Relaxed surfaces of K2MgZnF6 (Fm-3m)

Miller indices refer to the conventional cell with roughly a = 8.0 Å. A slab's termination, or an adsorbate's site, needn't be the most stable one. Unless it was free, the lattice is the bulk crystal's, which may come from another functional.

A (100) slab (18 F, 6 K, 3 Mg and 3 Zn atoms), relaxed in r2SCAN+rVV10 with the first 10 atoms held:
30
Lattice="5.6468 0 0 0 5.6468 0 0 0 25.5684" pbc="T T F"
F 0 0 11.825
K 2.823 0 11.799
K 0 2.823 11.799
F 2.823 2.823 11.773
Mg 0 0 13.795
F 1.393 1.393 13.795
F 4.254 1.393 13.795
Zn 2.823 2.823 13.795
F 1.393 4.254 13.795
F 4.254 4.254 13.795
F 0 0 7.787
F 2.823 2.823 7.821
K 2.823 0 7.923
K 0 2.823 7.923
Zn 0 0 9.785
F 1.43 1.43 9.816
F 4.217 1.43 9.816
Mg 2.823 2.823 9.784
F 1.43 4.217 9.816
F 4.217 4.217 9.816
F 0 0 15.765
K 2.823 0 15.848
K 0 2.823 15.848
F 2.823 2.823 15.819
Zn 0 0 17.755
F 1.42 1.42 17.847
F 4.227 1.42 17.847
Mg 2.823 2.823 17.753
F 1.42 4.227 17.847
F 4.227 4.227 17.847

A (110) slab (24 F, 8 K, 4 Mg and 4 Zn atoms), relaxed in r2SCAN+rVV10:
40
Lattice="5.6468 0 0 0 7.9858 0 0 0 26.8906" pbc="T T F"
F 4.324 0 8.014
F 1.198 3.993 8.092
K 5.614 1.982 9.045
K 5.614 6.004 9.045
Zn 2.954 0 9.291
F 2.791 2.028 9.253
Mg 2.612 3.993 9.311
F 2.791 5.958 9.253
F 1.291 0 10.4
F 4.305 3.993 10.366
F 4.151 0 10.854
F 1.525 3.993 10.872
Mg 0.047 0 12.02
F 5.642 1.974 12.021
Zn 5.579 3.993 12.022
F 5.642 6.012 12.021
K 2.824 1.994 12.059
K 2.824 5.992 12.059
F 1.553 0 13.27
F 4.064 3.993 13.32
F 4.406 0 13.57
F 1.27 3.993 13.621
K 0 1.999 14.832
K 0 5.987 14.832
Zn 2.891 0 14.868
F 2.828 2.019 14.869
Mg 2.777 3.993 14.871
F 2.828 5.967 14.869
F 1.299 0 16.019
F 4.319 3.993 16.036
F 4.165 0 16.525
F 1.533 3.993 16.491
Mg 0.212 0 17.58
F 0.032 1.965 17.638
Zn 5.516 3.993 17.6
F 0.032 6.021 17.638
K 2.857 2.011 17.845
K 2.857 5.975 17.845
F 1.625 0 18.799
F 4.147 3.993 18.876

A (211) slab (42 F, 14 K, 7 Mg and 7 Zn atoms), relaxed in r2SCAN+rVV10:
70
Lattice="5.6468 0 0 0 13.8317 0 0 0 26.992" pbc="T T F"
F 2.844 1.235 7.342
F 2.801 8.136 7.359
K 2.819 5.844 8.402
K 2.826 12.775 8.479
Zn 2.821 2.378 8.729
F 5.637 5.928 8.744
F 0.011 12.875 8.723
Mg 2.828 9.266 8.751
F 1.433 10.366 9.323
F 4.242 10.353 9.301
F 1.406 3.48 9.368
F 4.234 3.48 9.377
Zn 0.003 11.575 10.146
Mg 5.645 4.661 10.162
F 2.831 8.052 10.212
K 0 1.119 10.266
F 2.818 1.115 10.255
K 0.003 8.018 10.266
F 1.409 5.717 11.084
F 4.242 5.716 11.095
F 1.441 12.664 11.103
F 4.198 12.66 11.09
F 0.003 3.439 11.793
F 5.642 10.337 11.823
K 2.824 3.485 11.897
Zn 2.824 6.885 11.878
K 2.822 10.407 11.899
Mg 2.823 13.811 11.874
F 1.43 1.139 12.675
F 4.219 1.138 12.67
F 1.398 8.08 12.691
F 4.248 8.078 12.697
Zn 0 2.305 13.496
F 2.819 5.745 13.517
K 0.001 5.762 13.503
Mg 0 9.221 13.496
F 2.828 12.698 13.475
K 5.646 12.68 13.489
F 1.428 3.473 14.322
F 4.217 3.472 14.317
F 1.399 10.364 14.295
F 4.249 10.363 14.301
K 2.823 1.126 15.095
Mg 2.823 4.631 15.118
K 2.824 8.035 15.093
Zn 2.823 11.558 15.114
F 5.643 1.172 15.199
F 0.004 8.105 15.169
F 1.449 5.782 15.902
F 4.205 5.779 15.889
F 1.405 12.726 15.897
F 4.238 12.725 15.908
K 0 3.492 16.726
F 2.829 3.495 16.737
K 5.644 10.425 16.725
Zn 5.644 6.867 16.846
F 2.816 10.391 16.78
Mg 0.002 13.781 16.83
F 1.413 1.13 17.615
F 4.241 1.13 17.624
F 1.405 8.089 17.691
F 4.214 8.077 17.669
Mg 2.819 9.176 18.241
F 0.01 12.514 18.248
Zn 2.826 2.233 18.263
F 5.636 5.567 18.269
K 2.82 5.668 18.513
K 2.828 12.598 18.59
F 2.803 3.376 19.65
F 2.846 10.306 19.633

A (210) slab (36 F, 12 K, 6 Mg and 6 Zn atoms), relaxed in r2SCAN+rVV10:
60
Lattice="7.9858 0 0 -3.9929 8.9284 0 0 0 26.2974" pbc="T T F"
F -0.074 1.96 7.835
K -1.971 6.488 7.918
F 5.741 3.771 8.218
F 2.143 3.502 8.552
Zn 0.023 3.551 8.723
F 4.127 7.946 8.704
F -0.166 8.152 8.77
Mg 3.984 3.671 8.886
K 6.096 0.616 9.219
F -0.076 5.334 9.375
K 1.865 0.838 9.501
F 4.037 5.281 9.778
F 4.133 2.414 10.264
Mg 0.007 7.16 10.422
F 1.952 7.131 10.51
Zn 3.964 7.172 10.479
F -0.043 2.808 10.564
F -1.963 7.065 10.561
F -0.017 0.083 11.321
K -1.966 4.495 11.449
K 1.964 4.526 11.42
F -0.012 8.836 11.486
Zn 4.006 1.741 12.228
F 1.985 1.838 12.17
F 0.03 6.138 12.166
Mg -0.003 1.796 12.262
F 6.011 1.819 12.297
F 3.943 6.309 12.326
F 3.972 3.622 13.017
K -1.998 8.021 13.149
K 1.998 8.05 13.148
F 0.021 3.521 13.28
F 0.05 0.834 13.971
F -2.018 5.324 14.001
Mg 3.996 5.346 14.036
F 3.963 1.005 14.132
F 2.007 5.305 14.128
Zn -0.013 5.402 14.07
K 5.959 2.648 14.848
F 0.012 7.235 14.811
K 2.029 2.617 14.878
F 4.01 7.059 14.976
F 5.956 0.078 15.737
F 4.036 4.335 15.734
F 2.041 0.011 15.788
Zn -3.964 8.899 15.819
Mg -0.007 8.911 15.875
F -0.14 4.728 16.034
F -0.044 1.862 16.519
K 2.128 6.304 16.797
F 4.069 1.808 16.923
K -2.103 6.527 17.079
Mg 0.009 3.472 17.411
F 0.166 7.919 17.528
Zn 3.97 3.592 17.574
F 3.859 8.125 17.593
F 1.85 3.64 17.746
F 6.238 3.372 18.079
K 5.964 0.655 18.379
F 4.067 5.183 18.462

A (111) slab (36 F, 12 K, 6 Mg and 6 Zn atoms), relaxed in r2SCAN+rVV10 with the first 22 atoms held:
60
Lattice="5.6468 0 0 0 9.7805 0 0 0 29.3917" pbc="T T F"
Zn 2.823 1.63 12.391
Zn 0 6.52 12.391
K 0 0 13.543
K 2.823 4.89 13.543
F 1.393 2.456 13.558
F 4.254 2.456 13.558
F 0 4.869 13.558
F 1.43 7.346 13.558
F 4.217 7.346 13.558
F 2.823 9.759 13.558
Mg 0 3.26 14.696
Mg 2.823 8.15 14.696
K 2.823 1.63 15.849
F 0 1.651 15.833
F 1.393 4.065 15.833
F 4.254 4.065 15.833
K 0 6.52 15.849
F 2.823 6.542 15.833
F 1.43 8.955 15.833
F 4.217 8.955 15.833
Zn 0 0 17.001
Zn 2.823 4.89 17.001
Zn 0 3.327 8.416
F 1.573 4.156 8.629
F 4.074 4.156 8.629
F 0 1.554 8.774
K 0 6.9 8.805
K 2.823 1.243 8.919
F 2.823 6.505 9.007
F 1.375 9.038 9.05
F 4.271 9.038 9.05
Mg 2.823 4.962 10.031
Mg 0 9.746 10.109
K 2.823 8.122 11.024
F 2.823 3.251 11.067
F 1.353 0.913 11.233
F 4.293 0.913 11.233
F 1.377 5.577 11.215
F 4.27 5.577 11.215
F 0 8.179 11.308
K 0 3.256 11.468
K 0 3.265 17.923
F 0 8.122 18.084
F 1.377 0.943 18.177
F 4.27 0.943 18.177
F 1.353 5.607 18.159
F 4.293 5.607 18.159
F 2.823 3.269 18.325
K 2.823 8.179 18.368
Mg 0 6.554 19.283
Mg 2.823 1.558 19.36
F 1.375 7.263 20.341
F 4.271 7.263 20.341
F 2.823 0.015 20.385
K 2.823 5.278 20.473
F 0 4.966 20.618
K 0 9.401 20.587
F 1.573 2.365 20.762
F 4.074 2.365 20.762
Zn 0 3.193 20.976

A (100) slab (30 F, 10 K, 5 Mg and 5 Zn atoms), relaxed in r2SCAN+rVV10 with the first 20 atoms held:
50
Lattice="5.6468 0 0 0 5.6468 0 0 0 33.5541" pbc="T T F"
Mg 0 0 13.795
F 1.393 1.393 13.795
F 4.254 1.393 13.795
Zn 2.823 2.823 13.795
F 1.393 4.254 13.795
F 4.254 4.254 13.795
F 0 0 15.766
K 2.823 0 15.792
K 0 2.823 15.792
F 2.823 2.823 15.818
Zn 0 0 17.788
F 1.43 1.43 17.788
F 4.217 1.43 17.788
Mg 2.823 2.823 17.788
F 1.43 4.217 17.788
F 4.217 4.217 17.788
F 0 0 19.811
K 2.823 0 19.785
K 0 2.823 19.785
F 2.823 2.823 19.759
F 0 0 7.785
F 2.823 2.823 7.821
K 2.823 0 7.925
K 0 2.823 7.925
Zn 0 0 9.781
F 1.43 1.43 9.818
F 4.217 1.43 9.818
Mg 2.823 2.823 9.784
F 1.43 4.217 9.818
F 4.217 4.217 9.818
F 0 0 11.816
K 2.823 0 11.815
K 0 2.823 11.815
F 2.823 2.823 11.776
Mg 0 0 21.781
F 1.397 1.397 21.79
F 4.25 1.397 21.79
Zn 2.823 2.823 21.778
F 1.397 4.25 21.79
F 4.25 4.25 21.79
F 0 0 23.751
K 2.823 0 23.84
K 0 2.823 23.84
F 2.823 2.823 23.807
Zn 0 0 25.742
Mg 2.823 2.823 25.739
F 1.419 1.419 25.834
F 4.227 1.419 25.834
F 1.419 4.227 25.834
F 4.227 4.227 25.834
